Relaxed point defects in MoSe2 (R3m)

Each is one defect in a periodic cell, named by the atoms that it adds and removes. Nearby atoms may have rearranged, and its site needn't be the most stable one. Unless it was free, the lattice is the bulk crystal's, which may come from another functional.

One interstitial B atom (BMo32Se64, charge +1), loosely relaxed in r2SCAN+rVV10:
97
Lattice="-13.2329 0 0 -6.6165 -11.46 0 -6.6165 -3.82 13.0658" pbc="T T T"
Mo -14.901 -8.576 -0.001
Mo -13.147 -5.76 0.001
Mo -16.522 -5.72 0
Mo -14.494 -3.088 0.003
Mo -11.511 -2.931 0.001
Mo -9.952 -0.004 -0.001
Se -8.229 -6.715 1.647
Se -3.259 -3.765 1.602
Se -1.681 -1.026 1.604
Se -9.932 -9.563 1.678
Se -6.618 -9.585 1.663
Se -16.56 -9.545 1.655
Se -13.265 -9.522 1.66
Se -14.867 -6.669 1.655
Se -11.521 -6.735 1.664
Se -4.94 -6.674 1.662
Se -9.858 -3.852 1.666
Se -6.619 -3.816 1.681
Se -11.586 -0.987 1.654
Se -8.316 -0.95 1.66
Se -5.088 -0.888 1.703
Se -13.033 -3.937 1.778
Se -19.853 -11.464 4.87
Se -16.539 -11.462 4.874
Se -13.232 -11.461 4.879
Se -9.924 -11.463 4.878
Se -18.196 -8.595 4.871
Se -14.883 -8.595 4.873
Se -11.577 -8.598 4.879
Se -8.27 -8.595 4.876
Se -16.541 -5.726 4.87
Se -13.233 -5.736 4.881
Se -9.924 -5.731 4.877
Se -6.616 -5.73 4.877
Se -14.885 -2.866 4.877
Se -11.573 -2.862 4.881
Se -8.268 -2.865 4.879
Se -4.959 -2.864 4.877
Mo -16.537 -13.369 6.536
Mo -18.196 -10.508 6.524
Mo -14.887 -10.505 6.531
Mo -11.577 -10.507 6.536
Mo -8.271 -10.505 6.532
Mo -16.539 -7.639 6.523
Mo -13.231 -7.643 6.535
Mo -9.924 -7.639 6.534
Mo -6.615 -7.64 6.531
Mo -14.888 -4.775 6.532
Mo -11.579 -4.774 6.532
Mo -8.271 -4.776 6.534
Mo -4.963 -4.775 6.532
Mo -16.539 -1.911 6.536
Mo -13.233 -1.91 6.533
Mo -6.614 -1.911 6.535
Se -19.848 -11.459 8.188
Se -16.541 -11.458 8.188
Se -13.232 -11.461 8.193
Se -9.922 -11.46 8.193
Se -18.187 -8.6 8.177
Se -14.887 -8.596 8.187
Se -11.575 -8.596 8.194
Se -8.269 -8.594 8.191
Se -16.542 -5.733 8.187
Se -13.234 -5.731 8.189
Se -9.927 -5.729 8.192
Se -6.616 -5.731 8.191
Se -14.885 -2.867 8.192
Se -11.577 -2.863 8.189
Se -8.267 -2.868 8.194
Se -4.959 -2.867 8.193
Se -19.649 -7.76 11.298
Se -11.717 -4.702 11.347
Se -23.175 -13.365 11.41
Se -16.547 -13.375 11.377
Se -13.232 -13.405 11.401
Se -19.884 -13.336 11.403
Se -18.141 -10.55 11.403
Se -21.483 -10.488 11.414
Se -14.847 -10.535 11.414
Se -11.554 -10.494 11.401
Se -16.48 -7.672 11.399
Se -13.241 -7.639 11.376
Se -18.201 -4.81 11.413
Se -14.938 -4.769 11.402
Se -8.282 -4.846 11.446
Se -9.867 -7.588 11.457
B -9.614 -5.944 12.996
Mo -19.919 -15.245 13.061
Mo -16.689 -15.249 13.055
Mo -14.883 -12.461 13.063
Mo -18.187 -12.437 13.063
Mo -11.594 -12.41 13.063
Mo -16.495 -9.58 13.064
Mo -13.198 -9.536 13.062
Mo -14.873 -6.691 13.062
Mo -11.695 -6.58 13.057
Mo -19.854 -3.851 13.064

One interstitial B atom (BMo32Se64, charge -1), loosely relaxed in r2SCAN+rVV10:
97
Lattice="-13.2329 0 0 -6.6165 -11.46 0 -6.6165 -3.82 13.0658" pbc="T T T"
Mo -14.888 -8.595 0.003
Mo -11.578 -8.594 -0.001
Mo -8.269 -8.595 0.003
Mo -13.233 -5.73 -0.001
Mo -9.924 -5.73 0
Mo -11.579 -2.864 0.003
Mo -4.962 -2.865 0.002
Se -16.546 -9.553 1.651
Se -13.231 -9.55 1.66
Se -9.926 -9.551 1.66
Se -6.611 -9.553 1.652
Se -14.886 -6.684 1.661
Se -11.578 -6.685 1.661
Se -8.27 -6.684 1.661
Se -4.961 -6.686 1.656
Se -13.234 -3.821 1.66
Se -9.923 -3.82 1.661
Se -6.617 -3.82 1.659
Se -3.307 -3.819 1.66
Se -8.271 -0.953 1.655
Se -4.961 -0.954 1.659
Se -1.651 -0.953 1.655
Se -11.578 -0.948 1.651
Se -14.962 -8.64 4.794
Se -8.194 -8.64 4.797
Se -11.579 -2.763 4.795
Se -19.845 -11.454 4.878
Se -16.545 -11.455 4.879
Se -13.24 -11.463 4.883
Se -9.915 -11.462 4.884
Se -18.195 -8.597 4.88
Se -11.58 -8.612 4.917
Se -16.542 -5.736 4.884
Se -13.231 -5.729 4.926
Se -9.93 -5.728 4.926
Se -6.619 -5.738 4.885
Se -14.879 -2.86 4.885
Se -8.28 -2.863 4.885
Se -4.964 -2.868 4.892
Mo -23.148 -13.367 6.539
Mo -16.567 -13.352 6.538
Mo -13.245 -13.368 6.539
Mo -19.824 -13.348 6.538
Mo -21.478 -10.492 6.536
Mo -18.196 -10.503 6.537
Mo -14.909 -10.49 6.536
Mo -11.579 -10.531 6.538
Mo -13.434 -7.76 6.539
Mo -9.725 -7.761 6.538
Mo -19.854 -7.668 6.537
Mo -16.537 -7.668 6.537
B -11.577 -6.656 6.533
Mo -18.198 -4.788 6.539
Mo -14.901 -4.767 6.539
Mo -8.258 -4.767 6.54
Mo -11.582 -4.52 6.541
Se -19.845 -11.453 8.198
Se -16.544 -11.454 8.196
Se -13.241 -11.462 8.193
Se -9.915 -11.462 8.194
Se -18.195 -8.597 8.195
Se -11.58 -8.612 8.163
Se -16.542 -5.738 8.193
Se -13.233 -5.73 8.157
Se -9.931 -5.731 8.155
Se -6.618 -5.74 8.195
Se -14.88 -2.859 8.194
Se -8.28 -2.861 8.196
Se -4.964 -2.868 8.187
Se -14.965 -8.643 8.283
Se -8.195 -8.642 8.281
Se -11.581 -2.762 8.286
Se -23.155 -13.368 11.401
Se -19.852 -13.368 11.41
Se -16.538 -13.368 11.409
Se -13.235 -13.368 11.403
Se -21.503 -10.507 11.411
Se -18.194 -10.504 11.407
Se -14.887 -10.507 11.411
Se -11.577 -10.5 11.401
Se -19.847 -7.639 11.41
Se -16.543 -7.639 11.411
Se -13.231 -7.639 11.407
Se -9.925 -7.639 11.407
Se -18.195 -4.778 11.402
Se -14.882 -4.777 11.401
Se -11.578 -4.776 11.407
Se -8.272 -4.776 11.4
Mo -11.579 -12.413 13.057
Mo -13.233 -9.55 13.064
Mo -9.924 -9.549 13.064
Mo -14.887 -6.684 13.064
Mo -8.27 -6.684 13.063
Mo -16.54 -3.82 13.056
Mo -13.232 -3.819 13.063
Mo -9.924 -3.82 13.063
Mo -6.616 -3.82 13.057

One interstitial B atom (BMo32Se64, atomic moments summing to 0.9 μB), relaxed in r2SCAN+rVV10:
97
Lattice="-13.2329 0 0 -6.6165 -11.46 0 -6.6165 -3.82 13.0658" pbc="T T T"
Mo -14.89 -8.594 0.002
Mo -11.579 -8.594 -0.001
Mo -8.269 -8.594 0.002
Mo -13.233 -5.731 -0.001
Mo -9.925 -5.73 0
Mo -6.616 -5.729 -0.001
Mo -3.308 -5.728 0
Mo -11.58 -2.865 0
Mo -4.963 -2.864 0.002
Mo -6.617 0.001 -0.001
Se -11.578 -0.949 1.647
Se -16.545 -9.552 1.653
Se -13.233 -9.55 1.658
Se -9.925 -9.551 1.658
Se -6.613 -9.551 1.653
Se -14.886 -6.683 1.661
Se -11.578 -6.687 1.66
Se -8.271 -6.683 1.661
Se -4.961 -6.684 1.657
Se -13.234 -3.821 1.659
Se -9.925 -3.82 1.659
Se -6.618 -3.819 1.66
Se -3.308 -3.818 1.66
Se -8.272 -0.954 1.655
Se -4.962 -0.954 1.66
Se -1.651 -0.954 1.656
Se -14.924 -8.625 4.82
Se -8.233 -8.626 4.822
Se -11.578 -2.692 4.774
Se -13.245 -11.489 4.875
Se -9.911 -11.49 4.876
Se -19.85 -11.423 4.871
Se -16.539 -11.423 4.871
Se -11.579 -8.696 4.865
Se -18.195 -8.574 4.88
Se -16.525 -5.73 4.876
Se -13.185 -5.729 4.926
Se -9.973 -5.731 4.926
Se -6.634 -5.731 4.876
Se -14.866 -2.865 4.882
Se -8.29 -2.866 4.881
Se -4.962 -2.881 4.886
Mo -19.825 -13.314 6.533
Mo -16.564 -13.315 6.532
Mo -11.578 -10.571 6.533
Mo -21.493 -10.495 6.532
Mo -18.195 -10.481 6.533
Mo -14.897 -10.494 6.532
Mo -13.325 -7.772 6.531
Mo -9.833 -7.775 6.533
Mo -16.524 -7.646 6.532
Mo -6.635 -7.645 6.533
B -11.576 -6.444 6.522
Mo -18.197 -4.796 6.533
Mo -14.879 -4.773 6.533
Mo -8.281 -4.774 6.534
Mo -11.58 -4.406 6.536
Mo -16.526 -1.924 6.534
Mo -6.633 -1.924 6.534
Se -13.185 -5.732 8.144
Se -9.973 -5.734 8.144
Se -13.246 -11.488 8.193
Se -9.911 -11.489 8.193
Se -19.851 -11.422 8.197
Se -16.538 -11.423 8.196
Se -11.58 -8.692 8.202
Se -18.196 -8.573 8.189
Se -14.921 -8.624 8.246
Se -8.234 -8.625 8.246
Se -16.525 -5.731 8.191
Se -6.634 -5.731 8.193
Se -14.866 -2.865 8.187
Se -8.293 -2.865 8.188
Se -4.963 -2.881 8.183
Se -11.579 -2.688 8.298
Se -23.157 -13.369 11.403
Se -19.853 -13.368 11.413
Se -16.537 -13.368 11.411
Se -13.234 -13.369 11.404
Se -21.505 -10.506 11.411
Se -18.194 -10.504 11.408
Se -14.886 -10.506 11.411
Se -11.578 -10.503 11.405
Se -19.849 -7.64 11.409
Se -16.542 -7.64 11.41
Se -13.231 -7.639 11.408
Se -9.926 -7.639 11.409
Se -18.195 -4.778 11.403
Se -14.882 -4.777 11.402
Se -11.579 -4.774 11.408
Se -8.274 -4.777 11.402
Mo -11.579 -12.413 13.06
Mo -14.888 -6.684 13.064
Mo -8.271 -6.684 13.064
Mo -16.54 -3.82 13.056
Mo -9.925 -3.82 13.064
Mo -6.618 -3.819 13.057
